Relaxed structures from a DFT study of these cases:
- an O vacancy with added S near the interface of amorphous Al2O3 on amorphous InGaZnO4
- an O vacancy near the interface of amorphous Al2O3 on amorphous InGaZnO4

They can include metastable forms and reference structures, such as a clean host or a free molecule. Learned potentials proposed many of the starting structures, and made any amorphous part.

A periodic cell (Al52Ga20In20O157SZn20), relaxed in r2SCAN:
270
Lattice="11 0 0 0 11 0 0 0 25.6374" pbc="T T T"
O 7.543 9.498 0.186
O 0.253 9.93 0.208
Ga 8.284 3.729 0.288
In 2.543 3.954 0.482
O 5.652 7.203 0.59
Zn 6.928 0.262 0.718
Zn 3.539 0.553 0.674
Ga 5.666 5.316 1.018
O 8.955 5.326 1.003
In 9.383 9.108 1.005
In 10.928 6.154 1.121
In 3.542 7.523 1.052
O 1.365 7.736 1.114
O 5.823 3.234 1.178
O 3.817 5.386 1.314
O 3.09 2.216 1.65
O 9.075 2.671 1.607
O 3.283 9.829 1.575
O 0.37 0.972 1.722
Zn 10.974 2.906 1.654
Zn 1.411 9.662 1.833
O 0.917 4.505 2.122
O 5.724 0.295 2.33
O 8.707 10.617 2.411
O 9.594 7.545 2.459
Ga 5.688 2.126 2.583
O 6.37 5.628 2.771
Zn 8.402 5.81 2.839
Ga 10.28 0.326 3.04
O 4.248 7.709 3.05
Ga 2.766 2.033 3.439
Zn 8.785 2.897 3.503
O 0.304 9.741 3.461
In 4.19 9.908 3.469
O 0.974 6.707 3.693
O 7.112 2.06 3.772
O 4.512 2.668 3.948
Zn 4.889 4.73 3.852
Ga 1.246 4.853 3.949
Ga 10.652 7.976 3.918
In 7.294 10.948 4.123
O 2.827 0.382 4.185
O 1.437 2.97 4.222
O 9.314 4.595 4.17
Zn 2.813 7.099 4.205
In 6.011 7.361 4.195
O 10.007 1.438 4.478
O 3.118 5.162 4.53
O 5.933 9.427 4.467
O 7.904 6.981 4.917
O 2.846 8.851 5.011
Zn 1.49 10.207 5.017
O 6.224 4.293 5.212
Ga 5.739 2.55 5.509
O 8.628 10.057 5.484
Zn 0.114 2.903 5.662
O 10.557 8.135 5.711
In 8.163 5.077 5.822
O 0.752 4.872 5.864
O 6.495 0.958 5.958
O 5.01 6.94 6.011
In 9.771 0.457 6.446
In 2.736 4.232 6.489
Zn 0.216 6.542 6.644
In 8.612 8.216 6.57
O 4.282 2.711 6.817
In 3.778 8.392 6.795
O 0.79 10.705 6.755
O 1.579 2.523 7.118
O 9.82 2.493 7.097
Zn 2.717 0.95 7.164
O 9.354 6.263 7.335
O 4.091 10.477 7.279
O 1.669 7.7 7.48
Zn 5.249 5.862 7.59
In 6.36 10.738 7.605
O 7.006 8.745 7.801
S 7.026 4.354 7.888
O 3.403 5.42 7.993
Ga 0.833 9.273 7.984
O 8.477 0.258 8.136
In 8.199 2.332 8.599
Ga 4.585 2.474 8.638
O 10.134 8.983 8.678
O 6.171 1.595 8.776
In 0.296 2.956 8.779
O 4.153 8.257 8.863
Zn 8.708 5.457 9.056
Zn 2.465 6.852 9.085
O 3.353 1.138 9.183
Ga 3.825 10.106 9.202
O 1.956 9.809 9.35
O 5.804 6.197 9.464
O 10.977 1.074 9.61
O 9.494 3.708 9.655
In 6.292 8.168 9.708
O 5.641 10.236 9.822
O 1.71 3.821 9.99
In 9.459 10.765 9.968
Zn 1.661 0.454 10.225
O 4.519 3.469 10.201
O 0.459 6.643 10.183
O 8.351 7.006 10.239
Ga 10.062 7.779 10.156
O 8.175 1.333 10.634
Ga 4.684 5.276 10.563
Zn 6.261 0.963 10.65
O 3.185 6.42 10.825
Ga 2.916 2.926 11.112
O 9.856 9.251 11.329
In 1.243 5.274 11.591
In 9.235 2.776 11.746
O 2.237 1.363 11.762
O 3.371 9.381 11.871
Zn 7.553 6.232 11.969
Ga 4.182 7.542 12.003
O 5.871 8.478 11.998
O 5.251 1.201 12.236
O 5.439 5.929 12.164
O 10.975 3.67 12.273
O 2.975 4.2 12.409
O 8.121 4.468 12.377
Zn 4.941 10.322 12.505
O 10.163 1.046 12.81
Ga 0.978 1.254 13.089
Ga 9.803 8.878 13.132
O 8.295 7.711 13.223
O 0.556 8.229 13.428
Ga 2.271 9.102 13.354
Zn 4.344 4.856 13.519
O 3.241 7.349 13.544
Ga 5.959 2.002 13.7
O 0.729 5.561 13.67
O 7.814 2.147 13.775
Ga 6.682 8.402 13.77
O 5.891 3.797 14.036
O 1.527 10.728 13.955
Al 0.084 3.981 14.054
Al 7.766 4.034 14.053
O 6.258 10.17 14.082
O 1.049 2.534 14.351
O 9.494 9.891 14.611
Al 0.691 6.949 14.663
In 9.329 1.021 14.803
O 9.463 3.82 14.836
O 7.473 5.559 15.033
O 3.151 9.238 15.124
O 5.747 7.594 15.238
O 5.326 1.426 15.385
O 4.136 5.69 15.366
Al 3.664 7.509 15.35
O 10.226 7.202 15.596
Al 1.976 10.424 15.691
Al 6.196 10.91 15.686
O 3.092 3.404 15.844
Al 5.843 5.683 15.841
O 1.993 6.783 15.796
Al 8.661 6.463 16.036
Al 1.427 2.52 16.102
O 0.681 4.262 16.136
Al 2.464 5.048 16.113
Al 9.852 8.942 16.081
O 7.839 0.282 16.233
O 2.265 0.997 16.325
Al 4.61 2.746 16.42
O 8.209 8.212 16.371
O 0.486 9.643 16.387
O 10.548 1.864 16.461
Al 9.836 3.568 16.663
O 5.755 4.088 16.783
O 5.544 9.735 16.807
Al 6.532 8.205 16.942
O 8.083 2.788 17.225
O 8.93 5.129 17.195
O 3.977 7.655 17.309
O 6.65 6.379 17.376
Al 7.291 4.299 17.626
O 2.735 10.151 17.701
Al 7.901 1.139 17.778
O 4.299 1.925 17.937
O 2.545 5.202 17.882
Al 4.2 9.303 17.856
O 1.545 2.574 18.075
Al 0.991 9.574 18.103
Al 2.639 1.048 18.16
Al 2.741 6.873 18.344
O 10.314 3.5 18.5
O 6.485 0.526 18.647
Al 10.887 1.784 18.648
Al 1.152 4.304 18.629
O 1.378 7.939 18.581
O 10.185 9.084 18.558
O 6.759 8.495 18.72
O 0.873 0.204 18.831
O 9.327 0.804 18.755
O 0.113 5.743 18.873
Al 7.207 6.777 19.149
Al 9.458 5.036 19.212
O 7.471 4.723 19.334
O 8.942 6.822 19.336
Al 10.691 7.427 19.277
Al 5.115 1.5 19.478
O 4.557 9.339 19.635
Al 9.473 10.291 19.656
Al 6.382 9.961 19.795
O 3.337 0.874 19.898
O 3.463 6.742 19.959
O 1.862 4.252 20.345
O 5.95 6.381 20.344
O 5.981 2.795 20.448
O 0.439 1.916 20.45
O 7.989 10.181 20.516
Al 0.967 0.203 20.721
Al 4.85 7.757 20.748
Al 6.148 4.615 20.777
O 2.048 9.756 20.835
O 5.569 0.343 20.885
O 9.774 4.699 20.94
O 0.098 7.467 21.005
Al 3.746 10.448 20.959
Al 2.946 5.472 21.059
O 10.439 10.37 21.082
Al 1.29 3.004 21.473
O 6.208 8.771 21.46
O 4.373 4.562 21.624
Al 6.588 1.658 21.811
Al 0.059 5.774 21.817
Al 1.653 8.175 21.764
O 3.611 8.287 21.992
Al 7.585 9.622 22.142
O 8.251 2.339 22.231
O 1.832 6.291 22.157
O 7.18 4.851 22.288
Al 8.861 4.188 22.379
O 0.993 0.472 22.534
O 2.683 2.459 22.491
O 0.441 3.987 22.635
O 3.858 10.945 22.761
Al 4.133 3.368 22.91
Al 10.599 10.246 22.87
O 6.992 0.115 23.015
O 9.053 9.08 22.989
O 5.597 2.391 23.124
O 9.775 5.933 23.084
Al 2.46 0.864 23.307
O 0.76 8.866 23.26
O 5.013 6.455 23.545
Al 4.134 7.926 23.618
Al 6.561 5.763 23.684
Al 9.265 7.458 23.746
Al 5.343 10.854 23.741
Al 8.675 1.712 23.854
O 9.983 0.541 24.174
O 9.3 3.533 24.18
O 7.563 7.167 24.174
O 5.345 9.142 24.223
Al 0.081 3.95 24.323
O 4.041 3.486 24.677
O 2.813 8.055 24.745
O 2.133 0.558 24.968
Al 5.695 2.657 25.023
Al 1.03 8.408 24.995
O 6.656 4.601 25.067
O 5.186 0.825 25.231
O 7.489 1.966 25.179
O 0.989 5.176 25.174
O 10.255 7.676 25.203
Al 6.538 8.237 25.167
O 0.573 2.599 25.343
Al 0.423 0.766 25.49

A periodic cell (Al52Ga20In20O157SZn20, charge +1, net moment 1 μB), relaxed in r2SCAN:
270
Lattice="11 0 0 0 11 0 0 0 25.6374" pbc="T T T"
O 7.564 9.5 0.219
Ga 8.307 3.738 0.289
O 0.312 9.928 0.256
In 2.551 3.916 0.448
Zn 6.967 0.289 0.674
Zn 3.584 0.547 0.701
O 5.711 7.191 0.662
Ga 5.791 5.304 0.966
In 9.411 9.11 1.029
O 5.927 3.25 1.132
O 8.952 5.325 1.087
In 3.569 7.51 1.063
O 1.393 7.711 1.139
In 10.933 6.157 1.168
O 3.902 5.3 1.363
O 9.087 2.635 1.576
Zn 10.985 2.912 1.625
O 3.362 9.813 1.592
O 0.456 1.002 1.741
O 3.167 2.245 1.652
Zn 1.482 9.613 1.873
O 0.933 4.485 2.164
O 5.875 0.406 2.341
O 8.829 10.646 2.415
O 9.608 7.585 2.534
Ga 5.846 2.224 2.595
O 6.347 5.457 2.821
Zn 8.477 5.812 2.958
Ga 10.414 0.295 3.061
O 4.161 7.601 3.063
Zn 4.396 4.816 3.255
Ga 2.893 2.054 3.44
Zn 8.904 2.854 3.471
O 0.43 9.747 3.542
In 4.256 9.827 3.498
O 0.945 6.736 3.769
O 7.177 2.192 3.906
O 4.635 2.87 3.901
Ga 1.079 4.87 4.001
In 6.055 7.219 4.05
Ga 10.669 8.039 4.004
In 7.355 10.888 4.027
O 2.981 0.392 4.134
O 9.606 4.536 4.087
O 6.123 9.248 4.09
O 1.625 2.982 4.354
Zn 2.771 7.157 4.352
O 10.092 1.418 4.492
O 3.021 5.211 4.513
O 7.89 6.665 4.974
O 2.955 8.908 5.143
Zn 1.664 10.341 5.105
O 8.654 9.953 5.409
Ga 5.84 2.42 5.451
Zn 0.169 2.731 5.664
O 6.297 0.668 5.756
O 4.946 7.01 5.836
O 10.523 8.039 5.817
O 0.715 4.796 5.935
In 8.644 4.784 5.919
O 6.684 3.961 6.129
In 2.711 3.994 6.268
In 9.69 0.412 6.417
In 8.522 8.102 6.52
O 4.269 2.476 6.637
Zn 5.519 5.499 6.72
Zn 0.299 6.491 6.73
O 0.664 10.651 6.711
O 9.554 2.746 6.913
In 3.827 8.322 6.972
O 1.526 2.386 7.152
Zn 2.998 1.082 7.426
O 9.396 6.113 7.389
O 4.073 10.407 7.475
O 1.731 7.63 7.568
In 6.276 10.782 7.622
O 3.918 4.842 7.715
O 6.948 8.72 7.778
Ga 0.738 9.225 7.878
O 8.377 0.348 8.06
Ga 4.886 3.306 8.293
O 6.143 1.897 8.502
In 8.148 2.455 8.549
O 10.057 8.966 8.648
S 6.635 5.09 8.69
In 0.295 2.911 8.782
O 4.245 8.232 9.079
Zn 8.937 5.52 9.188
O 1.876 9.559 9.383
Ga 3.82 10.118 9.418
O 3.248 1.019 9.451
O 10.874 0.993 9.473
Zn 2.224 7.452 9.532
O 9.502 3.713 9.608
In 6.343 8.194 9.733
O 5.712 10.383 9.826
O 1.762 3.732 9.944
O 5.907 5.937 9.896
In 9.261 10.813 9.929
Zn 1.464 0.247 10.223
O 4.622 3.345 10.151
Ga 10.034 7.881 10.194
O 0.407 6.694 10.262
O 8.332 7.077 10.28
Zn 6.025 1.317 10.449
O 8.034 1.462 10.557
Ga 2.992 2.579 10.838
O 3.137 6.409 10.868
Ga 4.466 5.026 10.965
O 9.83 9.362 11.322
In 1.292 5.144 11.524
O 2.032 1.281 11.711
In 9.135 2.776 11.784
O 3.41 9.405 11.8
Zn 7.463 6.254 12.005
O 5.892 8.451 11.958
Ga 4.19 7.522 12.053
O 5.197 1.246 12.185
O 3.194 4.055 12.159
O 10.853 3.771 12.252
O 8.002 4.476 12.352
O 5.319 5.945 12.371
Zn 5.061 10.34 12.359
O 10.092 1.084 12.813
Ga 0.906 1.248 13.11
Ga 9.8 8.897 13.109
O 8.288 7.729 13.212
O 0.567 8.251 13.327
Ga 2.297 9.185 13.329
O 0.956 5.506 13.643
O 3.184 7.449 13.56
Ga 5.924 1.991 13.672
Zn 4.188 4.706 13.687
O 7.785 2.174 13.764
Ga 6.688 8.426 13.781
Al 0.068 4.029 14.037
O 6.263 10.198 14.045
O 1.477 10.737 13.981
O 5.838 3.771 14.06
Al 7.702 4.056 14.052
O 1.053 2.588 14.296
Al 0.761 6.962 14.542
O 9.495 9.903 14.589
In 9.282 1.026 14.807
O 9.436 3.914 14.805
O 7.427 5.586 15.019
O 3.179 9.313 15.124
O 5.754 7.637 15.247
O 5.295 1.432 15.367
O 4.104 5.75 15.374
O 10.246 7.19 15.435
Al 3.635 7.573 15.368
Al 1.973 10.448 15.714
Al 6.171 10.925 15.666
O 3.088 3.46 15.784
O 1.962 6.844 15.794
Al 5.817 5.752 15.86
Al 8.705 6.448 15.943
Al 9.889 8.914 16.01
Al 1.401 2.554 16.065
O 0.66 4.293 16.104
Al 2.415 5.1 16.107
O 7.813 0.305 16.221
O 2.246 1.04 16.31
O 10.526 1.907 16.392
Al 4.606 2.783 16.395
O 8.263 8.183 16.363
O 0.481 9.641 16.398
Al 9.82 3.601 16.644
O 5.74 4.133 16.773
O 5.563 9.749 16.809
Al 6.583 8.236 16.95
O 8.073 2.826 17.198
O 8.929 5.172 17.169
O 3.952 7.691 17.301
O 6.619 6.415 17.398
Al 7.285 4.348 17.607
O 2.73 10.188 17.688
Al 7.901 1.174 17.765
Al 4.2 9.334 17.845
O 4.292 1.969 17.919
O 2.525 5.231 17.869
Al 2.633 1.089 18.146
O 1.529 2.609 18.057
Al 0.979 9.595 18.12
Al 2.737 6.899 18.347
O 10.304 3.527 18.488
O 6.488 0.563 18.64
Al 1.153 4.331 18.643
O 1.384 7.966 18.605
O 10.204 9.111 18.616
O 9.332 0.839 18.744
Al 10.891 1.821 18.681
O 6.802 8.537 18.723
O 0.878 0.237 18.838
O 0.116 5.767 18.893
Al 9.46 5.059 19.224
Al 7.221 6.811 19.152
O 7.486 4.743 19.322
Al 10.695 7.455 19.308
O 8.951 6.84 19.367
Al 5.121 1.539 19.462
O 4.569 9.363 19.626
Al 9.484 10.335 19.671
Al 6.397 9.998 19.79
O 3.342 0.912 19.883
O 3.481 6.759 19.948
O 1.891 4.265 20.343
O 5.969 6.408 20.349
O 5.998 2.818 20.446
O 0.456 1.945 20.465
O 7.997 10.231 20.527
Al 0.988 0.225 20.731
Al 4.861 7.783 20.739
Al 6.17 4.637 20.763
O 2.076 9.779 20.85
O 5.569 0.371 20.873
O 9.798 4.708 20.95
Al 3.77 10.494 20.943
O 0.112 7.489 21.034
Al 2.968 5.494 21.056
O 10.451 10.411 21.1
Al 1.326 3.024 21.483
O 6.218 8.795 21.462
O 4.399 4.596 21.628
Al 6.607 1.667 21.807
Al 0.078 5.791 21.828
Al 1.678 8.19 21.777
O 3.629 8.263 22.007
Al 7.606 9.633 22.141
O 8.279 2.345 22.238
O 1.851 6.3 22.162
O 7.21 4.869 22.27
Al 8.882 4.19 22.378
O 1.024 0.492 22.547
O 2.718 2.476 22.501
O 0.478 4.006 22.644
O 3.882 10.944 22.758
Al 4.166 3.396 22.907
Al 10.629 10.261 22.881
O 6.994 0.113 23.012
O 9.079 9.097 22.994
O 5.625 2.415 23.116
O 9.802 5.943 23.106
Al 2.497 0.876 23.314
O 0.789 8.88 23.286
O 5.039 6.446 23.621
Al 4.151 7.913 23.63
Al 6.606 5.788 23.658
Al 5.359 10.831 23.742
Al 9.295 7.478 23.755
Al 8.726 1.722 23.855
O 10.026 0.544 24.201
O 9.337 3.539 24.193
O 7.589 7.192 24.179
Al 0.108 3.97 24.326
O 5.353 9.129 24.258
O 4.086 3.508 24.68
O 2.835 8.027 24.769
O 2.185 0.57 24.982
Al 5.729 2.633 24.994
O 6.736 4.63 25.035
Al 1.052 8.404 25.018
O 5.207 0.823 25.221
O 7.519 1.962 25.151
O 1.007 5.183 25.215
O 10.274 7.682 25.229
Al 6.562 8.236 25.196
O 0.627 2.611 25.341
Al 0.478 0.76 25.51

A periodic cell (Al52Ga20In20O157SZn20), relaxed in r2SCAN:
270
Lattice="11 0 0 0 11 0 0 0 25.6374" pbc="T T T"
Ga 8.321 3.701 0.216
O 7.579 9.461 0.203
O 0.288 9.904 0.247
In 2.587 3.939 0.472
O 5.693 7.169 0.617
Zn 6.931 0.222 0.666
Zn 3.551 0.507 0.668
O 9.025 5.304 0.894
Ga 5.713 5.285 1.021
In 9.416 9.078 1.035
In 10.987 6.127 1.126
In 3.584 7.493 1.086
O 1.404 7.703 1.121
O 5.838 3.207 1.155
O 3.87 5.338 1.379
O 9.095 2.642 1.532
O 3.029 2.185 1.589
Zn 10.996 2.879 1.608
O 3.332 9.772 1.571
O 0.394 0.953 1.744
Zn 1.458 9.613 1.866
O 0.918 4.46 2.162
O 5.786 0.243 2.305
Ga 5.783 2.068 2.538
O 9.594 7.497 2.497
O 8.776 10.569 2.461
Zn 8.425 5.787 2.674
O 6.428 5.593 2.807
Ga 10.352 0.272 3.086
O 4.287 7.667 3.097
Ga 2.76 2.006 3.381
Zn 8.871 2.793 3.427
O 0.341 9.673 3.492
In 4.255 9.871 3.466
Zn 4.842 4.667 3.736
O 1.023 6.717 3.67
O 7.166 2.031 3.761
O 4.527 2.609 3.812
O 9.31 4.574 4.019
Ga 1.256 4.876 3.969
Ga 10.658 7.918 3.973
O 2.829 0.331 4.06
In 7.384 10.89 4.157
Zn 2.842 7.116 4.293
In 6.007 7.319 4.317
O 1.576 2.997 4.352
O 6.002 9.384 4.449
O 10.068 1.441 4.481
O 3.134 5.171 4.505
Zn 1.558 10.193 5.004
O 2.925 8.86 5.088
O 7.858 6.94 5.167
O 6.031 4.187 5.253
Ga 5.629 2.39 5.437
In 7.99 4.888 5.523
O 8.746 10.025 5.531
Zn 0.115 2.909 5.701
O 10.555 7.982 5.763
O 6.547 0.894 5.921
O 0.778 4.92 5.904
O 4.885 6.889 6.092
In 2.77 4.044 6.319
In 9.762 0.492 6.529
O 4.128 2.345 6.573
In 8.679 8.226 6.739
O 0.848 10.772 6.704
Zn 0.317 6.54 6.861
In 3.795 8.41 6.94
Zn 2.73 0.965 7.13
O 9.77 2.537 7.083
O 1.504 2.538 7.171
O 4.125 10.473 7.321
Zn 5.311 5.735 7.554
O 1.749 7.78 7.629
In 6.341 10.84 7.681
S 7.322 4.637 7.774
O 6.996 8.811 7.85
O 3.868 4.521 8.005
Ga 0.848 9.393 7.954
O 9.777 6.771 8.084
O 8.402 0.382 8.18
Ga 4.415 2.77 8.547
In 8.146 2.457 8.585
O 10.144 9.3 8.631
O 6.061 1.879 8.662
In 0.303 3.034 8.825
O 4.164 8.389 9.043
O 3.317 1.236 9.147
Zn 8.79 5.521 9.225
Ga 3.875 10.281 9.246
O 5.734 6.21 9.416
O 1.974 9.834 9.395
O 10.947 1.138 9.597
Zn 2.27 7.657 9.636
O 9.503 3.757 9.693
In 6.293 8.194 9.746
O 5.681 10.418 9.846
Ga 9.982 7.838 9.891
O 1.714 3.906 10.043
In 9.381 10.904 10.05
Zn 1.641 0.553 10.183
O 8.259 7.093 10.315
O 4.562 3.444 10.382
O 0.524 6.992 10.429
Zn 6.1 1.291 10.572
O 8.07 1.497 10.62
Ga 4.663 5.291 10.555
O 3.186 6.46 10.856
Ga 2.907 2.998 11.194
O 9.755 9.281 11.249
In 1.243 5.371 11.618
O 2.221 1.404 11.757
In 9.214 2.838 11.762
O 3.385 9.384 11.874
Zn 7.549 6.289 12.024
O 5.891 8.516 12.002
Ga 4.224 7.545 12.054
O 5.436 5.959 12.165
O 5.229 1.241 12.261
O 10.953 3.748 12.266
O 8.098 4.514 12.397
Zn 5 10.352 12.425
O 2.906 4.254 12.507
O 10.151 1.083 12.761
Ga 9.805 8.891 13.039
Ga 0.967 1.276 13.081
O 8.303 7.727 13.269
O 0.557 8.276 13.44
Ga 2.282 9.135 13.358
Zn 4.348 4.876 13.529
O 3.241 7.378 13.568
Ga 5.956 2.027 13.715
O 0.718 5.602 13.7
O 7.813 2.18 13.79
Ga 6.705 8.451 13.798
Al 0.073 4.019 14.043
O 1.523 10.761 13.954
O 5.886 3.822 14.062
Al 7.759 4.064 14.072
O 6.261 10.207 14.088
O 1.016 2.557 14.347
O 9.491 9.918 14.533
Al 0.692 6.995 14.676
In 9.328 1.039 14.784
O 9.462 3.858 14.843
O 7.467 5.583 15.054
O 3.132 9.261 15.141
O 5.747 7.625 15.249
O 5.337 1.455 15.405
O 4.135 5.717 15.382
Al 3.659 7.535 15.366
O 10.222 7.229 15.601
Al 1.953 10.448 15.691
Al 6.2 10.935 15.694
O 3.086 3.421 15.842
O 1.989 6.809 15.816
Al 5.839 5.711 15.858
Al 8.661 6.49 16.046
Al 9.835 8.974 15.998
Al 1.418 2.538 16.098
Al 2.461 5.068 16.112
O 7.853 0.289 16.233
O 0.682 4.277 16.169
O 2.256 1.016 16.325
Al 4.609 2.774 16.426
O 8.206 8.25 16.36
O 0.45 9.677 16.388
O 10.539 1.879 16.452
Al 9.84 3.586 16.663
O 5.75 4.117 16.805
O 5.543 9.763 16.819
Al 6.534 8.234 16.949
O 8.083 2.805 17.223
O 8.935 5.15 17.205
O 3.983 7.677 17.316
O 6.662 6.409 17.386
Al 7.297 4.316 17.629
O 2.72 10.167 17.705
Al 7.914 1.154 17.776
O 4.295 1.941 17.937
O 2.555 5.216 17.883
Al 4.191 9.327 17.856
O 1.542 2.581 18.082
Al 0.968 9.584 18.104
Al 2.634 1.061 18.158
Al 2.742 6.888 18.339
O 10.313 3.51 18.505
Al 1.157 4.317 18.617
O 1.382 7.954 18.583
O 10.201 9.096 18.615
O 6.495 0.544 18.65
Al 10.89 1.798 18.665
O 6.773 8.517 18.728
O 0.871 0.214 18.845
O 9.329 0.821 18.769
O 0.122 5.754 18.888
Al 9.467 5.047 19.218
Al 7.218 6.798 19.154
O 7.478 4.733 19.338
Al 10.701 7.44 19.296
O 8.95 6.831 19.357
Al 5.118 1.514 19.469
O 4.563 9.353 19.638
Al 9.48 10.311 19.673
Al 6.392 9.979 19.795
O 3.343 0.886 19.897
O 3.472 6.755 19.954
O 1.883 4.252 20.335
O 5.985 2.804 20.442
O 5.963 6.394 20.351
O 0.446 1.92 20.465
O 7.994 10.195 20.528
Al 0.973 0.203 20.73
Al 4.856 7.768 20.744
Al 6.162 4.624 20.767
O 5.576 0.354 20.886
O 9.789 4.696 20.946
O 2.063 9.758 20.851
Al 2.961 5.477 21.047
O 0.115 7.465 21.024
Al 3.754 10.463 20.952
O 10.442 10.38 21.103
Al 1.322 3.006 21.465
O 6.212 8.78 21.47
O 4.389 4.572 21.62
Al 6.596 1.658 21.792
Al 0.079 5.767 21.824
Al 1.675 8.168 21.772
O 3.626 8.264 22.007
Al 7.607 9.607 22.144
O 8.263 2.312 22.206
O 1.853 6.284 22.161
O 7.2 4.837 22.283
Al 8.874 4.154 22.364
O 1.006 0.468 22.545
O 2.708 2.448 22.491
O 0.481 3.986 22.631
O 3.874 10.93 22.759
Al 4.154 3.368 22.897
Al 10.62 10.229 22.879
O 7.019 0.103 23.025
O 9.073 9.055 22.992
O 5.613 2.385 23.112
O 9.812 5.915 23.107
Al 2.477 0.853 23.308
O 0.789 8.859 23.279
O 5.042 6.437 23.581
Al 4.155 7.903 23.628
Al 6.592 5.749 23.68
Al 5.361 10.828 23.729
Al 8.675 1.651 23.821
Al 9.296 7.44 23.761
O 9.324 3.49 24.141
O 9.99 0.496 24.184
O 7.591 7.148 24.183
O 5.369 9.122 24.24
Al 0.103 3.924 24.311
O 4.074 3.491 24.665
O 2.846 8.022 24.768
O 2.147 0.517 24.965
Al 5.712 2.633 25.002
Al 1.066 8.396 25.009
O 7.497 1.937 25.147
O 6.693 4.585 25.063
O 5.192 0.805 25.216
O 1.032 5.127 25.189
O 10.289 7.663 25.221
Al 6.563 8.208 25.176
O 0.576 2.559 25.323
Al 0.441 0.732 25.5
